Relaxed surfaces of PtAu3Ti8Ir4Zn2 (Cmmm)

Miller indices refer to the conventional cell with roughly a = 4.1 Å, b = 32.5 Å, c = 4.1 Å. A slab's termination, or an adsorbate's site, needn't be the most stable one. Unless it was free, the lattice is the bulk crystal's, which may come from another functional.

A (010) slab (3 Au, 4 Ir, 1 Pt, 8 Ti and 2 Zn atoms, net moment 1.1 μB), relaxed in r2SCAN:
18
Lattice="4.0594 0 0 0 4.0931 0 0 0 29.7725" pbc="T T F"
Zn 2.03 0 7.441
Au 0 2.047 7.49
Ti 0 0 9.402
Ti 2.03 2.047 9.405
Ir 2.03 0 11.138
Ir 0 2.047 11.156
Ti 0 0 12.898
Ti 2.03 2.047 12.902
Au 2.03 0 14.886
Pt 0 2.047 14.886
Ti 0 0 16.874
Ti 2.03 2.047 16.87
Ir 2.03 0 18.635
Ir 0 2.047 18.617
Ti 0 0 20.37
Ti 2.03 2.047 20.368
Zn 2.03 0 22.332
Au 0 2.047 22.282

A (010) slab with H added as an adsorbate (12 Au, 1 H, 16 Ir, 4 Pt, 32 Ti and 8 Zn atoms, net moment 3.4 μB), relaxed in r2SCAN with the first 40 atoms held:
73
Lattice="0 8.1862 0 -8.1187 -4.0931 0 0 0 29.7725" pbc="T T F"
Au -4.059 -2.047 6.24
Zn -6.089 0 6.191
Zn -2.03 0 6.191
Au -4.059 2.047 6.24
Au 0 2.047 6.24
Zn -6.089 4.093 6.191
Zn -2.03 4.093 6.191
Au 0 6.14 6.24
Ti -6.089 -2.047 8.155
Ti -4.059 0 8.152
Ti 0 0 8.152
Ti -6.089 2.047 8.155
Ti -2.03 2.047 8.155
Ti -4.059 4.093 8.152
Ti 0 4.093 8.152
Ti -2.03 6.14 8.155
Ir -4.059 -2.047 9.906
Ir -6.089 0 9.888
Ir -2.03 0 9.888
Ir -4.059 2.047 9.906
Ir 0 2.047 9.906
Ir -6.089 4.093 9.888
Ir -2.03 4.093 9.888
Ir 0 6.14 9.906
Ti -4.059 0 11.648
Ti 0 0 11.648
Ti -4.059 4.093 11.648
Ti 0 4.093 11.648
Ti -6.089 -2.047 11.652
Ti -6.089 2.047 11.652
Ti -2.03 2.047 11.652
Ti -2.03 6.14 11.652
Pt -4.059 -2.047 13.636
Au -6.089 0 13.636
Au -2.03 0 13.636
Pt -4.059 2.047 13.636
Pt 0 2.047 13.636
Au -6.089 4.093 13.636
Au -2.03 4.093 13.636
Pt 0 6.14 13.636
Ti -6.071 -2.023 15.612
Ti -4.042 0.005 15.633
Ti -6.077 2.018 15.627
Ti -2.053 2.051 15.619
Ti -4.018 4.087 15.626
Ti -0.024 4.108 15.631
Ti -2.032 6.129 15.622
Ti -0.033 8.166 15.613
Ir -8.113 -2.053 17.321
Ir -6.087 4.092 17.286
Ir -6.091 0.003 17.401
Ir -2.028 0.001 17.401
Ir -8.112 2.044 17.379
Ir -4.064 2.049 17.394
Ir -2.033 4.089 17.437
Ir -4.06 6.134 17.373
Ti -6.09 -2.085 19.106
Ti -8.1 -0.081 19.115
Ti -4.077 -0.003 19.107
Ti -1.965 2.042 19.134
Ti -8.074 4.1 19.097
Ti -2.026 6.148 19.103
Ti -6.099 2.136 19.153
Ti -4.152 4.083 19.159
Au -4.009 2 21.034
Au -0.036 6.055 21.009
Au -4.006 6.159 21.027
Au -8.07 -2.086 21.126
Zn -6.08 0.017 21.064
Zn -2.002 -0.011 21.069
Zn -2.041 4.067 21.078
Zn -6.141 4.125 21.223
H -7.085 -3.068 22.345

A (010) slab with H added as an adsorbate (12 Au, 1 H, 16 Ir, 4 Pt, 32 Ti and 8 Zn atoms, net moment 3 μB), relaxed in r2SCAN with the first 40 atoms held:
73
Lattice="0 8.1862 0 -8.1187 -4.0931 0 0 0 29.7725" pbc="T T F"
Au -4.059 -2.047 6.24
Zn -6.089 0 6.191
Zn -2.03 0 6.191
Au -4.059 2.047 6.24
Au 0 2.047 6.24
Zn -6.089 4.093 6.191
Zn -2.03 4.093 6.191
Au 0 6.14 6.24
Ti -6.089 -2.047 8.155
Ti -4.059 0 8.152
Ti 0 0 8.152
Ti -6.089 2.047 8.155
Ti -2.03 2.047 8.155
Ti -4.059 4.093 8.152
Ti 0 4.093 8.152
Ti -2.03 6.14 8.155
Ir -4.059 -2.047 9.906
Ir -6.089 0 9.888
Ir -2.03 0 9.888
Ir -4.059 2.047 9.906
Ir 0 2.047 9.906
Ir -6.089 4.093 9.888
Ir -2.03 4.093 9.888
Ir 0 6.14 9.906
Ti -4.059 0 11.648
Ti 0 0 11.648
Ti -4.059 4.093 11.648
Ti 0 4.093 11.648
Ti -6.089 -2.047 11.652
Ti -6.089 2.047 11.652
Ti -2.03 2.047 11.652
Ti -2.03 6.14 11.652
Pt -4.059 -2.047 13.636
Au -6.089 0 13.636
Au -2.03 0 13.636
Pt -4.059 2.047 13.636
Pt 0 2.047 13.636
Au -6.089 4.093 13.636
Au -2.03 4.093 13.636
Pt 0 6.14 13.636
Ti -6.089 -2.015 15.62
Ti -4.03 0 15.63
Ti -0.046 0 15.618
Ti -6.089 2.015 15.62
Ti -2.03 2.047 15.621
Ti -4.014 4.093 15.618
Ti -0.029 4.093 15.63
Ti -2.03 6.14 15.621
Ir -6.089 4.093 17.276
Ir -8.113 -2.049 17.372
Ir -4.065 -2.049 17.372
Ir -6.089 0 17.395
Ir -2.024 0 17.436
Ir -8.113 2.049 17.372
Ir -4.065 2.049 17.372
Ir -2.036 4.093 17.436
Ti -6.089 -2.126 19.138
Ti -8.084 0 19.104
Ti -4.094 0 19.104
Ti -2.03 2.047 19.108
Ti -6.089 2.126 19.138
Ti -8.018 4.093 19.138
Ti -4.16 4.093 19.138
Ti -2.03 6.14 19.108
Au -4.01 -1.993 21.032
Au -4.01 1.993 21.032
Au -0.05 2.1 21.032
Au -0.05 6.086 21.032
Zn -6.089 0 21.057
Zn -1.979 0 21.073
Zn -2.081 4.093 21.073
Zn -6.089 4.093 21.352
H -6.089 4.093 22.914

A (010) slab with H added as an adsorbate (12 Au, 1 H, 16 Ir, 4 Pt, 32 Ti and 8 Zn atoms, net moment 3.6 μB), relaxed in r2SCAN with the first 40 atoms held:
73
Lattice="0 8.1862 0 -8.1187 -4.0931 0 0 0 29.7725" pbc="T T F"
Au -4.059 -2.047 6.24
Zn -6.089 0 6.191
Zn -2.03 0 6.191
Au -4.059 2.047 6.24
Au 0 2.047 6.24
Zn -6.089 4.093 6.191
Zn -2.03 4.093 6.191
Au 0 6.14 6.24
Ti -6.089 -2.047 8.155
Ti -4.059 0 8.152
Ti 0 0 8.152
Ti -6.089 2.047 8.155
Ti -2.03 2.047 8.155
Ti -4.059 4.093 8.152
Ti 0 4.093 8.152
Ti -2.03 6.14 8.155
Ir -4.059 -2.047 9.906
Ir -6.089 0 9.888
Ir -2.03 0 9.888
Ir -4.059 2.047 9.906
Ir 0 2.047 9.906
Ir -6.089 4.093 9.888
Ir -2.03 4.093 9.888
Ir 0 6.14 9.906
Ti -4.059 0 11.648
Ti 0 0 11.648
Ti -4.059 4.093 11.648
Ti 0 4.093 11.648
Ti -6.089 -2.047 11.652
Ti -6.089 2.047 11.652
Ti -2.03 2.047 11.652
Ti -2.03 6.14 11.652
Pt -4.059 -2.047 13.636
Au -6.089 0 13.636
Au -2.03 0 13.636
Pt -4.059 2.047 13.636
Pt 0 2.047 13.636
Au -6.089 4.093 13.636
Au -2.03 4.093 13.636
Pt 0 6.14 13.636
Ti -8.113 -4.091 15.624
Ti -6.094 -2.042 15.622
Ti -8.109 -0.002 15.638
Ti -4.065 0.002 15.627
Ti -6.096 2.041 15.622
Ti -2.025 2.051 15.62
Ti -4.07 4.092 15.626
Ti -2.023 6.135 15.62
Ir -6.086 0.001 17.411
Ir -2.022 0 17.37
Ir -4.062 2.046 17.368
Ir 0 2.033 17.389
Ir -6.101 4.093 17.392
Ir -2.029 4.093 17.381
Ir -4.056 6.14 17.364
Ir -0.001 6.152 17.388
Ti -6.079 -2.079 19.072
Ti -4.034 -0.001 19.146
Ti -2.034 2.037 19.07
Ti -6.104 2.084 19.09
Ti -4.052 4.088 19.13
Ti -0.004 4.09 19.137
Ti -2.025 6.155 19.086
Ti -0.034 0.006 19.321
Au -4.039 2.036 21.039
Au -4.056 6.116 21.043
Au -8.051 -1.903 21.064
Zn -6.053 -0.013 21.067
Zn -2.171 -0.035 21.1
Au -8.102 1.9 21.052
Zn -5.958 4.076 21.082
Zn -2.046 4.076 21.079
H -0.386 0.329 21.382

A (010) slab with OH added as an adsorbate (12 Au, 1 H, 16 Ir, 1 O, 4 Pt, 32 Ti and 8 Zn atoms, net moment 3.1 μB), relaxed in r2SCAN with the first 40 atoms held:
74
Lattice="0 8.1862 0 -8.1187 -4.0931 0 0 0 29.7725" pbc="T T F"
Au -4.059 -2.047 6.24
Zn -6.089 0 6.191
Zn -2.03 0 6.191
Au -4.059 2.047 6.24
Au 0 2.047 6.24
Zn -6.089 4.093 6.191
Zn -2.03 4.093 6.191
Au 0 6.14 6.24
Ti -6.089 -2.047 8.155
Ti -4.059 0 8.152
Ti 0 0 8.152
Ti -6.089 2.047 8.155
Ti -2.03 2.047 8.155
Ti -4.059 4.093 8.152
Ti 0 4.093 8.152
Ti -2.03 6.14 8.155
Ir -4.059 -2.047 9.906
Ir -6.089 0 9.888
Ir -2.03 0 9.888
Ir -4.059 2.047 9.906
Ir 0 2.047 9.906
Ir -6.089 4.093 9.888
Ir -2.03 4.093 9.888
Ir 0 6.14 9.906
Ti -4.059 0 11.648
Ti 0 0 11.648
Ti -4.059 4.093 11.648
Ti 0 4.093 11.648
Ti -6.089 -2.047 11.652
Ti -6.089 2.047 11.652
Ti -2.03 2.047 11.652
Ti -2.03 6.14 11.652
Pt -4.059 -2.047 13.636
Au -6.089 0 13.636
Au -2.03 0 13.636
Pt -4.059 2.047 13.636
Pt 0 2.047 13.636
Au -6.089 4.093 13.636
Au -2.03 4.093 13.636
Pt 0 6.14 13.636
Ti -6.07 -2.068 15.617
Ti -4.011 0.005 15.625
Ti -2.054 2.047 15.616
Ti -6.077 2.068 15.625
Ti -4.025 4.088 15.632
Ti -0.045 4.117 15.62
Ti -2.034 6.14 15.621
Ti -0.037 8.165 15.631
Ir -8.113 -2.042 17.317
Ir -6.088 -0.002 17.292
Ir -4.064 -2.043 17.381
Ir -2.033 0.003 17.443
Ir -8.11 2.046 17.388
Ir -4.066 2.041 17.395
Ir -6.093 4.091 17.377
Ir -2.026 4.09 17.441
Ti -8.071 -4.009 19.123
Ti -6.104 -2.004 19.121
Ti -8.035 -0.036 19.127
Ti -1.967 2.042 19.119
Ti -4.122 4.081 19.095
Ti -2.012 6.146 19.073
Ti -4.167 0.009 19.16
Ti -6.105 1.97 19.159
Au -3.982 2.102 21.031
Zn -2.006 4.109 21.043
Au -3.979 6.081 21
Au -0.078 6.207 20.995
Zn -2.081 -0.008 21.078
Au -0.062 2.012 21.106
Zn -6.071 4.078 21.067
Zn -6.043 0.055 21.285
O -6.802 -0.898 22.746
H -7.345 -0.369 23.339

A (010) slab with OH added as an adsorbate (12 Au, 1 H, 16 Ir, 1 O, 4 Pt, 32 Ti and 8 Zn atoms, net moment 2.8 μB), relaxed in r2SCAN with the first 40 atoms held:
74
Lattice="0 8.1862 0 -8.1187 -4.0931 0 0 0 29.7725" pbc="T T F"
Au -4.059 -2.047 6.24
Zn -6.089 0 6.191
Zn -2.03 0 6.191
Au -4.059 2.047 6.24
Au 0 2.047 6.24
Zn -6.089 4.093 6.191
Zn -2.03 4.093 6.191
Au 0 6.14 6.24
Ti -6.089 -2.047 8.155
Ti -4.059 0 8.152
Ti 0 0 8.152
Ti -6.089 2.047 8.155
Ti -2.03 2.047 8.155
Ti -4.059 4.093 8.152
Ti 0 4.093 8.152
Ti -2.03 6.14 8.155
Ir -4.059 -2.047 9.906
Ir -6.089 0 9.888
Ir -2.03 0 9.888
Ir -4.059 2.047 9.906
Ir 0 2.047 9.906
Ir -6.089 4.093 9.888
Ir -2.03 4.093 9.888
Ir 0 6.14 9.906
Ti -4.059 0 11.648
Ti 0 0 11.648
Ti -4.059 4.093 11.648
Ti 0 4.093 11.648
Ti -6.089 -2.047 11.652
Ti -6.089 2.047 11.652
Ti -2.03 2.047 11.652
Ti -2.03 6.14 11.652
Pt -4.059 -2.047 13.636
Au -6.089 0 13.636
Au -2.03 0 13.636
Pt -4.059 2.047 13.636
Pt 0 2.047 13.636
Au -6.089 4.093 13.636
Au -2.03 4.093 13.636
Pt 0 6.14 13.636
Ti -6.089 -2.047 15.613
Ti -3.998 0.014 15.629
Ti -0.062 -0.014 15.629
Ti -6.089 2.047 15.612
Ti -2.05 2.047 15.615
Ti -3.998 4.079 15.629
Ti -0.062 4.107 15.629
Ti -2.01 6.14 15.616
Ir -6.089 0.008 17.303
Ir -0.007 2.047 17.347
Ir -6.089 4.085 17.303
Ir -4.053 6.14 17.348
Ir -8.092 2.047 17.401
Ir -4.086 2.047 17.401
Ir -2.03 0 17.49
Ir -2.03 4.093 17.49
Ti -6.089 -2.047 19.015
Ti -2.053 2.047 19.053
Ti -2.006 6.14 19.053
Ti -7.975 0.001 19.152
Ti -4.203 0.002 19.151
Ti -7.975 4.092 19.152
Ti -4.203 4.092 19.151
Ti -6.09 2.047 19.294
Au -0.251 2.047 20.988
Au -3.808 6.14 20.987
Zn -2.03 0 21.06
Au -3.94 2.047 21.058
Zn -2.03 4.093 21.06
Au -0.121 6.14 21.058
Zn -6.088 -0.363 21.277
Zn -6.088 4.456 21.277
O -6.094 -2.047 22.546
H -6.09 -2.047 23.51
